Relaxed crystal structures

CrMnB3 (Cmcm), relaxed in r2SCAN:
{"group": "Cmcm", "cell": {"a": 2.962, "b": 18.322, "c": 2.966}, "sites": [["Mn", "4c", 0, 0.071, 0.25], ["Cr", "4c", 0, 0.7934, 0.25], ["B", "4c", 0, 0.3811, 0.25], ["B", "4c", 0, 0.4759, 0.25], ["B", "4c", 0, 0.6707, 0.25]]}
